Relaxed structures from a DFT study of one Fe atom on free-standing monolayer 1H-WS2 with a vacancy of one W and all its six S neighbours

They can include metastable forms and reference structures, such as a clean host or a free molecule. Learned potentials proposed many of the starting structures, and made any amorphous part.

A slab (FeS48W26, net moment 2 μB), relaxed in r2SCAN+rVV10:
75
Lattice="14.2655 8.2362 0 -14.2655 8.2362 0 0 0 17" pbc="T T F"
S 1.66 4.41 6.919
S -1.496 4.472 6.899
S -7.906 4.618 6.898
S -4.696 4.555 6.913
S -3.134 7.327 6.911
S 0.046 7.316 6.898
S 3.203 7.288 6.938
S 6.388 7.323 6.939
S 9.643 7.345 6.943
S -6.351 7.366 6.938
S -9.615 7.469 6.919
S -4.729 10.107 6.939
S -1.538 10.133 6.922
S 1.597 10.128 6.913
S 4.778 10.095 6.911
S 8.006 10.074 6.922
S -3.083 12.915 6.943
S 3.124 12.941 6.9
S -2.932 1.73 6.953
S 4.758 4.511 6.981
S 7.967 4.6 6.963
S -7.979 10.101 6.981
S 0.032 13.069 6.953
S -13.308 8.786 7.454
W 0.052 5.439 8.444
W -9.529 5.562 8.445
W -4.644 2.722 8.471
W -1.341 2.701 8.485
W 1.519 2.687 8.476
W 3.184 5.435 8.515
W -6.306 5.505 8.465
W -3.102 5.465 8.453
W 6.364 5.498 8.515
W 9.58 5.531 8.513
W -11.177 8.21 8.477
W 11.254 8.162 8.524
W -7.966 8.276 8.515
W -4.725 8.255 8.481
W -1.54 8.257 8.458
W 1.615 8.258 8.465
W 4.787 8.253 8.481
W 7.994 8.253 8.488
W -6.322 10.999 8.515
W -3.121 11.033 8.488
W 6.381 11.01 8.458
W 0.035 11.09 8.471
W 3.182 11.054 8.453
W -1.57 13.902 8.524
W 1.668 13.96 8.486
W 4.734 2.733 8.578
Fe 13.737 7.934 8.897
S 3.021 1.745 10.032
S -2.943 1.771 10.035
S -1.497 4.486 10.016
S -7.922 4.613 10.005
S -4.692 4.56 10.013
S -6.326 7.332 10.037
S -3.116 7.311 10.016
S 0.034 7.305 10.005
S 3.187 7.327 10.036
S -1.521 10.112 10.023
S 1.604 10.129 10.013
S 4.774 10.118 10.016
S 7.997 10.099 10.023
S 3.136 12.933 10.016
S 0.062 13.037 10.036
S 1.544 4.472 10.063
S 4.771 4.563 10.101
S 7.971 4.602 10.07
S -9.62 7.337 10.063
S 6.382 7.353 10.052
S 9.627 7.366 10.069
S -7.928 10.086 10.102
S -4.706 10.087 10.052
S -3.073 12.891 10.069

A slab (FeS48W26), relaxed in r2SCAN+rVV10:
75
Lattice="14.2655 8.2362 0 -14.2655 8.2362 0 0 0 17" pbc="T T F"
S -1.541 4.435 6.95
S -4.732 4.537 6.947
S 4.75 4.536 6.948
S -7.948 4.588 6.945
S -6.357 7.321 6.946
S -3.153 7.291 6.945
S 0.009 7.28 6.945
S 3.171 7.291 6.946
S 6.374 7.321 6.945
S 9.654 7.353 6.949
S -7.953 10.065 6.948
S -4.729 10.08 6.946
S -1.554 10.09 6.948
S 1.573 10.09 6.948
S 4.746 10.08 6.946
S 7.97 10.065 6.947
S -6.3 12.824 6.944
S -2.983 1.722 6.951
S 1.56 4.434 6.951
S -9.637 7.353 6.952
S -11.265 9.957 6.953
S -3.06 12.904 6.951
S 3.079 12.905 6.952
S 0.009 13.013 6.953
W -1.409 2.611 8.498
W 1.427 2.612 8.501
W -4.682 2.703 8.498
W -3.141 5.436 8.499
W 0.009 5.415 8.499
W 3.16 5.436 8.5
W -9.562 5.52 8.501
W -6.339 5.481 8.5
W 6.357 5.481 8.499
W -11.281 8.15 8.502
W 11.299 8.15 8.498
Fe -14.256 8.231 8.5
W -7.968 8.238 8.5
W -4.746 8.23 8.5
W -1.568 8.226 8.499
W 1.586 8.226 8.5
W 4.764 8.231 8.5
W 7.986 8.238 8.499
W -9.565 10.939 8.501
W -6.331 10.985 8.5
W -3.128 11.017 8.5
W 0.009 11.05 8.501
W 3.147 11.017 8.5
W 6.349 10.985 8.5
W -4.685 13.756 8.499
W -1.549 13.93 8.501
W 1.567 13.93 8.502
S -2.981 1.721 10.046
S -1.541 4.433 10.048
S 1.559 4.435 10.049
S 9.655 7.353 10.048
S -11.265 9.958 10.048
S -3.061 12.904 10.049
S 0.009 13.012 10.048
S -4.731 4.536 10.051
S 4.75 4.537 10.052
S -7.946 4.587 10.055
S -6.356 7.321 10.054
S -3.153 7.29 10.054
S 0.009 7.279 10.055
S 3.171 7.29 10.054
S 6.375 7.321 10.054
S -9.635 7.353 10.05
S -7.952 10.065 10.052
S -4.728 10.08 10.054
S -1.555 10.09 10.052
S 1.573 10.09 10.053
S 4.747 10.08 10.054
S 7.971 10.064 10.051
S -6.3 12.824 10.055
S 3.079 12.903 10.05
